Relaxed structures from a DFT study of OH on N's site in free-standing monolayer h-BN

They can include metastable forms and reference structures, such as a clean host or a free molecule. Learned potentials proposed many of the starting structures, and made any amorphous part.

A slab (B81HN80O, charge +2), relaxed in r2SCAN+rVV10:
163
Lattice="22.4948 0 0 -11.2474 19.4811 0 0 0 16" pbc="T T F"
N 12.497 10.101 7.15
B 12.498 0.001 7.225
B 14.993 0.002 7.224
B 17.486 0.001 7.247
N 9.999 1.445 7.243
N 12.498 1.444 7.215
N 14.998 1.445 7.215
N 17.498 1.445 7.241
B 11.252 2.168 7.219
B 13.744 2.168 7.205
B 16.236 2.17 7.218
N 8.751 3.609 7.243
N 11.249 3.609 7.203
N 13.747 3.609 7.19
N 16.245 3.609 7.202
N 18.744 3.608 7.238
B 10.006 4.334 7.211
B 12.498 4.333 7.186
B 14.99 4.334 7.185
B 17.48 4.337 7.208
B 19.969 4.344 7.25
N -2.502 5.769 7.223
N 7.502 5.773 7.232
N 10 5.773 7.192
N 12.498 5.773 7.17
N 14.995 5.773 7.17
N 17.494 5.772 7.189
B -1.262 6.503 7.231
B 6.262 6.502 7.241
B 8.757 6.498 7.2
B 11.251 6.496 7.172
B 13.744 6.496 7.162
B 16.238 6.498 7.171
B 18.733 6.501 7.196
N -3.751 7.935 7.183
N -1.251 7.931 7.213
N 1.25 7.927 7.242
N 3.75 7.93 7.247
N 6.251 7.936 7.218
N 8.75 7.937 7.184
N 11.248 7.937 7.16
N 13.746 7.937 7.152
N 16.245 7.937 7.161
B -2.506 8.661 7.193
B -0.003 8.661 7.22
B 2.503 8.66 7.237
B 5.005 8.661 7.224
B 7.505 8.661 7.195
B 10.001 8.659 7.167
B 12.497 8.658 7.152
B 14.993 8.658 7.153
B 17.49 8.66 7.168
N -5 10.1 7.167
N -2.5 10.098 7.189
N 0 10.095 7.21
N 2.5 10.095 7.221
N 5 10.098 7.211
N 7.5 10.101 7.187
N 9.999 10.101 7.163
N 14.996 10.101 7.152
B -3.752 10.822 7.18
B -1.251 10.822 7.2
B 1.25 10.822 7.214
B 3.752 10.822 7.214
B 6.252 10.822 7.198
B 8.751 10.82 7.175
B 11.248 10.818 7.158
B 13.746 10.818 7.153
B 16.244 10.82 7.162
N -6.25 12.265 7.174
N -3.75 12.264 7.189
N -1.25 12.263 7.203
N 1.25 12.262 7.212
N 3.751 12.263 7.211
N 6.251 12.265 7.199
N 8.75 12.265 7.181
N 11.248 12.265 7.167
N 13.746 12.265 7.165
B -4.999 12.982 7.191
B -2.5 12.985 7.203
B 0 12.986 7.212
B 2.5 12.986 7.214
B 5 12.985 7.208
B 7.499 12.983 7.195
B 9.998 12.979 7.181
B 12.497 12.977 7.174
B 14.996 12.978 7.179
N -7.5 14.43 7.206
N -5.001 14.43 7.215
N -2.501 14.43 7.219
N 0 14.429 7.22
N 2.501 14.429 7.218
N 5.002 14.43 7.215
N 7.502 14.431 7.209
N 10 14.43 7.202
N 12.497 14.429 7.199
B -6.246 15.14 7.229
B -3.748 15.147 7.231
B 6.248 15.147 7.219
B 8.748 15.142 7.218
B 11.247 15.134 7.215
B 13.747 15.134 7.222
B -1.249 15.15 7.227
B 1.25 15.151 7.222
B 3.749 15.15 7.22
N -1.251 16.596 7.241
N 1.25 16.595 7.228
N 3.752 16.596 7.225
N 6.254 16.597 7.233
N 8.754 16.599 7.247
B 0.002 17.316 7.236
B 2.499 17.316 7.226
B 4.996 17.315 7.231
B 7.494 17.309 7.25
N 0 18.761 7.237
N 2.501 18.761 7.224
N 5.002 18.762 7.234
B 7.51 0.001 7.309
B 10.003 0.002 7.251
N 7.5 1.445 7.305
N 20.002 1.442 7.299
B 6.277 2.175 7.344
B 8.761 2.17 7.262
B 18.722 2.175 7.257
B 21.173 2.202 7.329
N -1.248 3.602 7.298
N 6.253 3.61 7.314
B 5.027 4.347 7.327
B 7.515 4.338 7.26
B -0.02 4.353 7.306
N -0.002 5.764 7.266
N 2.498 5.76 7.314
N 5.003 5.772 7.281
B 1.249 6.502 7.273
B 3.76 6.501 7.281
N -8.751 16.596 7.272
N -6.251 16.594 7.274
N -3.753 16.596 7.262
N 11.248 16.596 7.255
B -7.492 17.29 7.309
B -4.993 17.308 7.293
B -2.496 17.315 7.261
B 9.994 17.296 7.273
B 12.495 17.284 7.291
N -5.003 18.763 7.342
N -2.501 18.762 7.275
N 7.504 18.763 7.266
N 10.005 18.774 7.32
B 8.728 19.475 7.297
O 0.001 1.45 7.418
N 5 1.446 7.433
N 1.238 3.589 7.389
N 3.753 3.609 7.411
B 2.515 4.347 7.379
N -10 18.771 7.379
N -7.502 18.759 7.408
B 11.236 19.421 7.375
B -6.228 19.474 7.405
B 1.223 2.216 7.509
B 3.825 2.207 7.504
B -8.736 19.406 7.486
N 2.484 1.44 7.818
H 2.518 1.427 8.85

A slab (B81HN80O), relaxed in r2SCAN+rVV10:
163
Lattice="22.4948 0 0 -11.2474 19.4811 0 0 0 16" pbc="T T F"
B 9.997 0.001 7.039
B 12.496 0 7.017
B 14.994 0 7.004
B 17.492 -0.001 7.004
N 9.998 1.443 7.038
N 12.498 1.443 7.02
N 14.997 1.443 7.015
N 17.497 1.441 7.023
B 11.247 2.165 7.029
B 13.746 2.165 7.022
B 16.245 2.165 7.028
N 11.249 3.608 7.032
N 13.749 3.607 7.033
N 16.25 3.606 7.049
B 9.998 4.329 7.039
B 12.498 4.329 7.036
B 14.998 4.329 7.049
N 10 5.773 7.038
N 12.5 5.772 7.045
B 8.749 6.494 7.041
B 11.249 6.494 7.043
N 3.751 7.936 7.045
N 6.25 7.937 7.031
N 8.75 7.938 7.03
N 11.25 7.938 7.047
B 2.501 8.655 7.044
B 4.999 8.656 7.027
B 7.499 8.658 7.023
B 9.999 8.659 7.037
N 0.001 10.098 7.049
N 2.5 10.1 7.022
N 5 10.101 7.009
N 7.5 10.102 7.014
N 10 10.103 7.037
B 1.25 10.82 7.03
B 3.749 10.821 7.01
B 6.249 10.821 7.007
B 8.749 10.823 7.023
N 1.25 12.264 7.022
N 3.749 12.265 7.004
N 6.249 12.266 7.003
N 8.75 12.267 7.021
B 0 12.986 7.036
B 2.499 12.986 7.01
B 4.999 12.985 7
B 7.499 12.986 7.008
B 9.999 12.988 7.042
N -0.001 14.43 7.032
N 2.499 14.43 7.007
N 4.999 14.43 6.996
N 7.499 14.431 7.004
N 9.999 14.434 7.044
B 6.248 15.15 6.996
B -1.251 15.152 7.047
B 1.249 15.151 7.018
B 3.748 15.15 6.999
B 8.748 15.15 7.022
N -1.251 16.595 7.044
N 1.249 16.594 7.016
N 3.749 16.594 6.997
N 6.248 16.594 6.99
N 8.747 16.596 7.02
B -0.001 17.316 7.028
B 2.498 17.316 7.006
B 4.997 17.315 6.992
B 7.495 17.313 7.001
N 0 18.759 7.026
N 2.499 18.759 7.007
N 4.998 18.759 6.994
N 7.496 18.758 7.001
B 8.738 19.475 7.03
B 4.998 0.007 7.141
B 7.497 0.002 7.076
O -0.054 1.412 7.126
N 7.499 1.444 7.076
N 19.996 1.437 7.053
B 6.247 2.166 7.114
B 8.747 2.165 7.054
B 18.741 2.165 7.056
B 21.226 2.158 7.131
N 6.251 3.609 7.117
N 8.75 3.608 7.051
N 18.753 3.602 7.094
B -2.487 4.317 7.148
B 7.498 4.329 7.074
B 17.5 4.327 7.079
N -2.491 5.759 7.135
N 0.006 5.764 7.147
N 2.502 5.771 7.134
N 5.001 5.773 7.105
N 7.5 5.773 7.058
N 15 5.771 7.065
N 17.501 5.768 7.094
B -3.741 6.486 7.11
B -1.24 6.484 7.121
B 1.255 6.489 7.119
B 3.75 6.491 7.092
B 6.249 6.492 7.062
B 13.749 6.494 7.06
B 16.25 6.492 7.083
N -3.745 7.93 7.099
N -1.246 7.929 7.088
N 1.252 7.934 7.07
N 13.749 7.937 7.071
N 16.249 7.935 7.091
B -4.995 8.655 7.095
B -2.495 8.653 7.089
B 0.003 8.654 7.068
B 12.499 8.659 7.062
B 14.999 8.658 7.085
N -4.997 10.099 7.094
N -2.498 10.097 7.078
N 12.499 10.103 7.069
N 14.998 10.102 7.091
B -6.247 10.823 7.094
B -3.747 10.821 7.085
B -1.248 10.82 7.06
B 11.249 10.824 7.055
B 13.748 10.825 7.085
N -6.249 12.268 7.096
N -3.749 12.265 7.082
N -1.25 12.264 7.053
N 11.249 12.269 7.061
N 13.747 12.269 7.092
B -7.499 12.992 7.098
B -4.999 12.989 7.09
B -2.5 12.987 7.067
B 12.498 12.991 7.083
N -7.502 14.437 7.106
N -5.001 14.433 7.09
N -2.501 14.43 7.063
N 12.496 14.436 7.097
B -8.751 15.162 7.116
B -6.251 15.158 7.101
B -3.75 15.154 7.076
B 11.248 15.156 7.078
N -8.755 16.608 7.143
N -6.253 16.601 7.106
N -3.751 16.597 7.075
N 11.246 16.604 7.095
B -7.501 17.329 7.135
B -5.001 17.321 7.093
B -2.501 17.318 7.058
B 9.996 17.311 7.056
N -5 18.762 7.1
N -2.5 18.76 7.055
N 9.993 18.762 7.053
B 11.233 19.467 7.133
N 5 1.446 7.154
N -1.233 3.582 7.209
B 4.998 4.328 7.163
B -10.002 17.333 7.153
N -10.011 18.787 7.215
N -7.503 18.768 7.163
B 2.507 0.032 7.267
B 3.746 2.164 7.269
N 3.756 3.612 7.267
B 0.031 4.32 7.258
B 2.497 4.326 7.261
N 2.512 1.446 7.398
N 1.259 3.618 7.392
B 1.303 2.197 7.849
H 0.984 2.017 9.01

A slab (B81HN80O, charge +1, net moment 1 μB), relaxed in r2SCAN+rVV10:
163
Lattice="22.4948 0 0 -11.2474 19.4811 0 0 0 16" pbc="T T F"
B 12.499 0.001 7.046
N 1.25 12.265 7.046
N 3.75 12.266 7.047
B 0 12.987 7.044
B 2.501 12.988 7.04
B 5.001 12.987 7.048
N 0 14.43 7.036
N 2.501 14.43 7.031
N 5.001 14.431 7.041
B -1.25 15.152 7.043
B 1.251 15.152 7.031
B 3.75 15.151 7.034
N -1.25 16.595 7.044
N 1.251 16.595 7.031
N 3.751 16.596 7.033
B 0.001 17.317 7.039
B 2.5 17.317 7.033
B 4.999 17.316 7.044
N 0.001 18.76 7.045
N 2.501 18.76 7.04
B 7.502 0 7.099
B 9.999 0.001 7.062
B 14.996 0.001 7.05
B 17.492 0 7.072
N 7.5 1.444 7.111
N 9.999 1.444 7.072
N 12.499 1.444 7.057
N 14.999 1.444 7.063
N 17.5 1.443 7.088
N 20.002 1.439 7.132
B 6.253 2.164 7.149
B 8.752 2.166 7.094
B 11.25 2.165 7.068
B 13.747 2.166 7.064
B 16.245 2.166 7.082
B 18.738 2.167 7.12
N 8.749 3.608 7.103
N 11.249 3.608 7.077
N 13.749 3.608 7.075
N 16.25 3.607 7.094
N 18.751 3.604 7.14
B 7.503 4.329 7.127
B 10 4.33 7.09
B 12.499 4.331 7.078
B 14.997 4.33 7.087
B 17.495 4.33 7.117
N 7.499 5.772 7.12
N 9.999 5.773 7.093
N 12.499 5.773 7.085
N 14.999 5.772 7.094
N 17.499 5.77 7.119
B -3.749 6.491 7.128
B -1.249 6.495 7.147
B 6.252 6.497 7.128
B 8.752 6.496 7.102
B 11.25 6.494 7.088
B 13.748 6.494 7.089
B 16.247 6.494 7.103
N -3.746 7.932 7.108
N -1.248 7.933 7.113
N 1.251 7.935 7.119
N 3.751 7.937 7.114
N 6.25 7.937 7.104
N 8.749 7.937 7.093
N 11.249 7.937 7.089
N 13.748 7.937 7.091
N 16.248 7.935 7.099
B -4.998 8.657 7.097
B -2.499 8.658 7.1
B 0 8.658 7.102
B 2.502 8.661 7.102
B 5.002 8.66 7.097
B 7.501 8.659 7.091
B 10 8.659 7.088
B 12.499 8.659 7.089
B 14.997 8.658 7.093
N -4.998 10.1 7.087
N -2.499 10.099 7.08
N 0.001 10.099 7.076
N 2.501 10.101 7.074
N 5.001 10.101 7.074
N 7.5 10.101 7.078
N 9.999 10.102 7.084
N 12.499 10.102 7.09
N 14.998 10.101 7.091
B -6.248 10.823 7.087
B -3.749 10.822 7.078
B -1.25 10.823 7.069
B 1.252 10.823 7.064
B 3.751 10.823 7.064
B 6.251 10.824 7.069
B 8.751 10.823 7.078
B 11.249 10.822 7.088
B 13.747 10.823 7.092
N -6.249 12.267 7.085
N -3.749 12.265 7.068
N -1.25 12.265 7.054
N 6.251 12.266 7.058
N 8.75 12.267 7.075
N 11.249 12.267 7.092
N 13.747 12.268 7.097
B -7.498 12.988 7.095
B -4.999 12.987 7.077
B -2.499 12.987 7.057
B 7.5 12.986 7.064
B 9.999 12.986 7.086
B 12.498 12.987 7.101
N -7.5 14.434 7.105
N -5 14.432 7.078
N -2.5 14.43 7.052
N 7.501 14.431 7.063
N 10 14.433 7.093
N 12.497 14.434 7.116
B 8.749 15.149 7.081
B 11.248 15.15 7.115
B -8.75 15.153 7.124
B -6.248 15.152 7.097
B -3.749 15.151 7.066
B 6.249 15.15 7.051
N -6.251 16.598 7.109
N -3.751 16.596 7.072
N 6.251 16.596 7.052
N 8.751 16.597 7.087
N 11.248 16.601 7.138
B -7.497 17.316 7.143
B -4.998 17.316 7.098
B -2.498 17.317 7.061
B 7.497 17.313 7.071
B 9.997 17.308 7.118
N -4.999 18.761 7.116
N -2.499 18.76 7.071
N 5.001 18.761 7.052
N 7.5 18.76 7.08
N 9.998 18.766 7.132
B 8.738 19.475 7.112
B 5.005 0.002 7.159
O -0.036 1.422 7.222
N 5.002 1.443 7.181
B 21.216 2.168 7.197
N -1.236 3.589 7.235
N 6.249 3.607 7.159
B 5.005 4.332 7.194
B 19.996 4.324 7.178
N -2.494 5.763 7.156
N 0.002 5.768 7.178
N 2.501 5.774 7.184
N 4.999 5.772 7.16
B 1.255 6.497 7.162
B 3.751 6.497 7.152
N -8.753 16.604 7.153
B 12.494 17.319 7.175
N -10.006 18.779 7.233
N -7.5 18.763 7.174
B 11.237 19.453 7.196
B 2.51 0.005 7.255
N 2.51 1.437 7.343
B 3.758 2.159 7.266
N 1.25 3.619 7.344
N 3.748 3.606 7.268
B 0.01 4.335 7.257
B 2.499 4.339 7.268
B 1.291 2.188 7.732
H 1.153 2.108 8.969

A slab (B81HN80O, charge +2), relaxed in HSE06:
163
Lattice="22.4557 0 0 -11.2278 19.4472 0 0 0 16" pbc="T T F"
N 12.475 5.763 7.12
N 14.969 5.763 7.127
B 11.23 6.485 7.128
B 13.72 6.485 7.107
B 16.21 6.487 7.136
N 11.228 7.924 7.115
N 13.722 7.924 7.089
N 16.217 7.923 7.113
B 9.983 8.644 7.146
B 12.475 8.643 7.097
B 14.967 8.644 7.094
B 17.46 8.645 7.136
N -4.991 10.083 7.132
N 12.475 10.084 7.105
N 14.969 10.084 7.096
B 11.228 10.801 7.139
B 13.722 10.801 7.107
B 16.216 10.802 7.118
N -6.239 12.245 7.14
N 13.722 12.245 7.136
B 12.476 0.002 7.249
N 9.981 1.443 7.244
N 12.476 1.442 7.22
N 14.971 1.443 7.242
B 11.232 2.165 7.211
B 13.72 2.164 7.208
B 16.208 2.166 7.248
N 8.735 3.604 7.24
N 11.229 3.603 7.178
N 13.723 3.603 7.169
N 16.217 3.603 7.208
B 9.987 4.327 7.19
B 12.475 4.325 7.152
B 14.964 4.326 7.164
B 17.45 4.33 7.221
N 7.488 5.764 7.245
N 9.981 5.764 7.164
N 17.463 5.762 7.182
B 8.741 6.488 7.193
B 18.701 6.489 7.203
N -3.744 7.921 7.176
N 8.734 7.924 7.181
B -2.501 8.646 7.206
B 7.491 8.646 7.22
N -2.496 10.081 7.196
N 7.487 10.084 7.224
N 9.981 10.084 7.155
B -3.745 10.803 7.165
B -1.25 10.804 7.228
B 8.735 10.802 7.199
N -3.744 12.244 7.177
N -1.249 12.242 7.23
N 8.734 12.245 7.224
N 11.228 12.245 7.169
B -4.991 12.96 7.172
B -2.496 12.963 7.211
B 9.98 12.957 7.214
B 12.475 12.956 7.171
B 14.97 12.957 7.155
N -7.488 14.406 7.202
N -4.993 14.406 7.207
N -2.497 14.406 7.231
N 12.474 14.406 7.22
B -6.236 15.114 7.229
B -3.742 15.121 7.235
B 13.723 15.11 7.239
B 7.496 0.002 7.326
B 9.985 0.002 7.263
B 14.966 0.002 7.272
B 17.455 0.002 7.32
N 7.487 1.444 7.322
N 17.467 1.444 7.298
B 8.745 2.167 7.266
B 18.69 2.172 7.317
N 6.242 3.604 7.346
N 18.711 3.602 7.28
B 7.501 4.331 7.273
B 19.935 4.336 7.3
N -2.497 5.759 7.259
N -0.003 5.755 7.334
N 4.994 5.762 7.335
B -1.26 6.492 7.28
B 1.247 6.491 7.346
B 3.753 6.49 7.349
B 6.251 6.491 7.278
N -1.249 7.918 7.252
N 1.247 7.914 7.312
N 3.743 7.917 7.318
N 6.24 7.923 7.261
B -0.003 8.646 7.275
B 2.498 8.646 7.311
B 4.996 8.646 7.287
N -0.001 10.078 7.26
N 2.495 10.078 7.296
N 4.991 10.081 7.281
B 1.247 10.804 7.278
B 3.745 10.804 7.292
B 6.241 10.804 7.259
N 1.247 12.241 7.276
N 3.744 12.242 7.294
N 6.24 12.244 7.273
B 0 12.964 7.257
B 2.495 12.964 7.289
B 4.991 12.963 7.292
B 7.486 12.961 7.263
N -0.001 14.405 7.263
N 2.496 14.405 7.293
N 4.993 14.406 7.305
N 7.489 14.407 7.292
N 9.982 14.406 7.257
B -1.247 15.124 7.253
B 1.248 15.125 7.28
B 3.742 15.124 7.302
B 6.237 15.122 7.309
B 8.732 15.117 7.294
B 11.227 15.109 7.263
N -8.736 16.568 7.309
N -6.241 16.566 7.29
N -3.747 16.568 7.272
N -1.25 16.568 7.265
N 1.248 16.567 7.279
N 3.745 16.568 7.303
N 6.242 16.569 7.326
N 8.738 16.571 7.335
N 11.228 16.569 7.321
B -7.48 17.261 7.341
B -4.985 17.279 7.309
B -2.492 17.285 7.276
B 0.001 17.287 7.268
B 2.494 17.287 7.285
B 4.987 17.286 7.314
B 7.48 17.28 7.341
B 12.473 17.255 7.35
N -2.498 18.73 7.288
N -0.001 18.729 7.259
N 2.496 18.729 7.269
N 4.993 18.73 7.305
N 19.967 1.441 7.376
B 6.265 2.172 7.374
B 21.139 2.197 7.405
N -1.246 3.596 7.368
B -0.02 4.346 7.379
B 5.018 4.34 7.378
N 2.494 5.75 7.388
B 9.977 17.267 7.354
N -9.983 18.739 7.448
N -4.995 18.731 7.364
N 7.49 18.731 7.354
N 9.987 18.742 7.406
B -6.217 19.44 7.44
B 8.712 19.442 7.382
O 0 1.448 7.496
N 4.992 1.444 7.475
N 1.236 3.582 7.467
N 3.747 3.603 7.474
B 2.511 4.34 7.452
N -7.489 18.726 7.452
B -8.72 19.373 7.545
B 11.216 19.391 7.454
B 1.221 2.212 7.583
B 3.818 2.202 7.561
N 2.483 1.437 7.881
H 2.524 1.422 8.911

A slab (B81HN80O, charge +1, net moment 1 μB), relaxed in HSE06:
163
Lattice="22.4557 0 0 -11.2278 19.4472 0 0 0 16" pbc="T T F"
B 7.488 0 0.031
B 9.981 0 0.022
B 12.474 0 0.02
B 14.967 0 0.022
B 17.459 -0.001 0.027
N 7.485 1.441 0.039
N 9.98 1.441 0.028
N 12.475 1.441 0.024
N 14.971 1.441 0.025
N 17.468 1.441 0.031
N 19.968 1.437 0.049
B 8.736 2.162 0.035
B 11.228 2.162 0.028
B 13.721 2.162 0.026
B 16.212 2.163 0.029
B 18.701 2.165 0.042
N 8.732 3.602 0.041
N 11.227 3.602 0.031
N 13.723 3.601 0.028
N 16.218 3.601 0.031
N 18.715 3.598 0.049
B 9.982 4.323 0.036
B 12.474 4.323 0.029
B 14.966 4.323 0.029
B 17.458 4.324 0.037
N -2.494 5.755 0.048
N 7.485 5.762 0.049
N 9.98 5.762 0.037
N 12.475 5.762 0.03
N 14.97 5.762 0.027
N 17.465 5.76 0.034
B -1.254 6.488 0.04
B 8.735 6.484 0.041
B 11.228 6.483 0.032
B 13.721 6.483 0.027
B 16.214 6.484 0.027
B 18.708 6.483 0.034
N -3.743 7.919 0.022
N -1.249 7.92 0.024
N 1.247 7.92 0.033
N 3.743 7.922 0.038
N 6.238 7.922 0.04
N 8.733 7.922 0.037
N 11.227 7.923 0.031
N 13.722 7.922 0.025
N 16.217 7.921 0.021
B -2.499 8.644 0.018
B -0.002 8.645 0.023
B 2.497 8.646 0.03
B 4.993 8.645 0.035
B 7.487 8.644 0.036
B 9.981 8.643 0.032
B 12.474 8.643 0.026
B 14.968 8.643 0.021
B 17.462 8.643 0.018
N -4.992 10.082 0.012
N -2.497 10.081 0.011
N -0.001 10.081 0.014
N 2.495 10.082 0.021
N 4.99 10.083 0.027
N 7.485 10.083 0.031
N 9.98 10.083 0.029
N 12.475 10.083 0.024
N 14.969 10.083 0.018
B -3.745 10.803 0.01
B -1.25 10.804 0.01
B 1.247 10.804 0.014
B 3.743 10.804 0.021
B 6.239 10.804 0.027
B 8.733 10.802 0.029
B 11.227 10.802 0.027
B 13.722 10.802 0.021
B 16.216 10.803 0.014
N -6.24 12.244 0.013
N -3.745 12.243 0.007
N -1.249 12.243 0.006
N 1.247 12.243 0.011
N 3.743 12.244 0.017
N 6.238 12.244 0.024
N 8.733 12.244 0.027
N 11.227 12.244 0.027
N 13.721 12.244 0.021
B -4.992 12.963 0.01
B -2.497 12.964 0.006
B -0.001 12.964 0.008
B 2.495 12.964 0.013
B 4.99 12.963 0.02
B 7.485 12.962 0.025
B 9.98 12.96 0.028
B 12.474 12.96 0.027
B 14.969 12.962 0.018
N -7.489 14.407 0.022
N -4.993 14.405 0.011
N -2.497 14.405 0.007
N -0.001 14.405 0.007
N 2.495 14.405 0.012
N 4.991 14.405 0.018
N 7.486 14.406 0.025
N 9.98 14.406 0.031
N 12.473 14.406 0.033
B -6.239 15.121 0.019
B -3.744 15.124 0.01
B -1.249 15.125 0.008
B 1.247 15.125 0.01
B 3.742 15.124 0.016
B 6.237 15.122 0.022
B 8.732 15.12 0.029
B 11.227 15.118 0.037
B 13.721 15.121 0.034
N -8.738 16.571 0.048
N -6.241 16.566 0.025
N -3.745 16.566 0.015
N -1.249 16.566 0.011
N 1.247 16.566 0.012
N 3.744 16.567 0.017
N 6.239 16.567 0.022
N 8.734 16.568 0.031
N 11.227 16.569 0.049
B -7.484 17.278 0.041
B -4.989 17.283 0.024
B -2.495 17.286 0.015
B -0.001 17.286 0.014
B 2.494 17.286 0.016
B 4.988 17.285 0.02
B 7.482 17.281 0.027
B 9.978 17.273 0.042
N -4.993 18.727 0.034
N -2.497 18.727 0.022
N -0.001 18.727 0.018
N 2.495 18.727 0.019
N 4.992 18.728 0.023
N 7.487 18.728 0.03
N 9.981 18.734 0.049
B 8.719 19.439 0.041
B 4.997 -0.002 0.054
O -0.027 1.425 0.11
N 4.991 1.44 0.069
B 3.759 2.161 0.116
B 6.245 2.162 0.055
B 21.171 2.171 0.084
N -1.239 3.586 0.1
N 3.737 3.598 0.118
N 6.236 3.601 0.063
B -0.005 4.338 0.106
B 2.504 4.336 0.116
B 4.999 4.326 0.08
B 7.49 4.324 0.05
B 19.952 4.323 0.065
N -0.002 5.76 0.057
N 2.495 5.763 0.068
N 4.989 5.761 0.063
B 1.25 6.489 0.053
B 3.747 6.488 0.055
B 6.242 6.485 0.05
B 12.472 17.278 0.066
N -9.989 18.742 0.1
N -7.488 18.726 0.058
B -8.721 19.434 0.106
B 11.218 19.409 0.084
N 2.5 1.431 0.152
N 1.242 3.61 0.152
B 1.283 2.181 0.432
H 1.294 2.188 1.739

A slab (B81HN80O), relaxed in HSE06:
163
Lattice="22.4557 0 0 -11.2278 19.4472 0 0 0 16" pbc="T T F"
B 9.978 0.001 7.004
B 12.473 0 6.983
B 14.968 0 6.984
B 17.461 -0.001 7.004
N 9.98 1.441 7.021
N 12.475 1.441 6.997
N 14.971 1.44 6.997
N 17.466 1.439 7.022
B 11.227 2.162 7.015
B 13.722 2.161 7.003
B 16.216 2.161 7.017
N 11.229 3.602 7.029
N 13.725 3.601 7.016
N 16.222 3.6 7.033
B 12.476 4.322 7.026
B 14.972 4.322 7.027
N 12.477 5.763 7.034
N 14.974 5.761 7.034
B 11.229 6.483 7.046
B 13.725 6.483 7.033
B 16.222 6.481 7.045
N 11.23 7.924 7.045
N 13.725 7.923 7.033
N 16.221 7.921 7.038
B -4.986 8.64 7.039
B 12.477 8.644 7.037
B 14.973 8.643 7.032
N -4.989 10.082 7.024
N -2.494 10.08 7.027
N 0 10.081 7.034
N 2.495 10.082 7.044
N 9.982 10.085 7.044
N 12.477 10.085 7.036
N 14.972 10.084 7.027
B -6.236 10.805 7.022
B -3.741 10.802 7.017
B -1.246 10.801 7.018
B 1.248 10.801 7.025
B 3.743 10.802 7.034
B 6.238 10.803 7.04
B 8.733 10.804 7.042
B 11.229 10.805 7.039
B 13.724 10.806 7.032
N -6.239 12.247 7.02
N -3.743 12.244 7.004
N -1.248 12.243 6.996
N 1.247 12.243 6.999
N 3.742 12.244 7.008
N 6.238 12.245 7.02
N 8.734 12.246 7.032
N 11.229 12.247 7.04
N 13.723 12.248 7.037
B -7.486 12.97 7.033
B -4.991 12.967 7.011
B -2.496 12.964 6.994
B -0.001 12.963 6.989
B 2.494 12.963 6.993
B 4.989 12.963 7.005
B 7.485 12.964 7.021
B 9.981 12.966 7.037
B 12.476 12.968 7.046
N -7.489 14.412 7.047
N -4.993 14.408 7.013
N -2.497 14.406 6.987
N -0.001 14.405 6.975
N 2.494 14.405 6.976
N 4.99 14.405 6.989
N 7.485 14.406 7.012
N 9.981 14.409 7.04
B -6.24 15.132 7.038
B -3.745 15.128 7.002
B -1.249 15.126 6.979
B 1.246 15.125 6.971
B 3.741 15.124 6.977
B 6.236 15.123 6.996
B 8.732 15.124 7.026
N -3.745 16.568 7.01
N -1.249 16.567 6.979
N 1.246 16.566 6.966
N 3.742 16.566 6.97
N 6.237 16.565 6.989
N 8.732 16.567 7.027
B -4.993 17.291 7.044
B -2.497 17.288 6.999
B -0.002 17.287 6.974
B 2.493 17.286 6.968
B 4.988 17.285 6.979
B 7.482 17.283 7.007
N -2.496 18.728 7.013
N -0.001 18.727 6.983
N 2.494 18.727 6.974
N 4.989 18.727 6.984
N 7.483 18.726 7.011
B 8.723 19.441 7.046
B 4.989 0.007 7.131
B 7.483 0.003 7.051
N 7.485 1.442 7.073
N 19.961 1.435 7.07
B 6.235 2.162 7.129
B 8.731 2.162 7.055
B 18.708 2.161 7.061
N 8.734 3.602 7.071
N 18.72 3.596 7.091
B -2.483 4.309 7.149
B 7.484 4.322 7.11
B 9.98 4.322 7.053
B 17.469 4.32 7.063
N -2.487 5.749 7.126
N 7.487 5.763 7.107
N 9.982 5.763 7.059
N 17.47 5.758 7.066
B -3.735 6.475 7.083
B -1.238 6.473 7.122
B 3.743 6.479 7.149
B 6.237 6.481 7.121
B 8.733 6.482 7.078
N -3.738 7.916 7.057
N -1.244 7.915 7.078
N 1.249 7.92 7.098
N 3.744 7.922 7.101
N 6.239 7.923 7.091
N 8.734 7.924 7.068
B -2.491 8.638 7.053
B 0.003 8.639 7.07
B 2.496 8.64 7.081
B 4.99 8.642 7.081
B 7.485 8.643 7.07
B 9.981 8.644 7.052
N 4.991 10.083 7.051
N 7.486 10.085 7.05
N 12.474 14.411 7.064
B -8.735 15.136 7.074
B 11.228 15.129 7.064
N -8.74 16.579 7.114
N -6.243 16.573 7.057
N 11.226 16.575 7.089
B -9.985 17.302 7.141
B -7.488 17.299 7.105
B 9.978 17.282 7.062
N -4.992 18.73 7.07
N 9.975 18.73 7.069
O -0.053 1.41 7.162
N 4.99 1.443 7.165
B 21.189 2.155 7.154
N -1.232 3.576 7.224
N 6.239 3.603 7.153
B 4.988 4.32 7.208
N 0.005 5.754 7.17
N 2.497 5.761 7.183
N 4.992 5.763 7.164
B 1.253 6.478 7.153
N -7.49 18.735 7.151
N -9.994 18.753 7.216
B 11.213 19.434 7.151
B 2.503 0.03 7.268
B 3.738 2.159 7.291
N 3.748 3.604 7.304
B 0.03 4.313 7.28
B 2.491 4.318 7.301
N 2.507 1.44 7.413
N 1.254 3.611 7.421
B 1.295 2.186 7.869
H 0.994 2.008 9.034
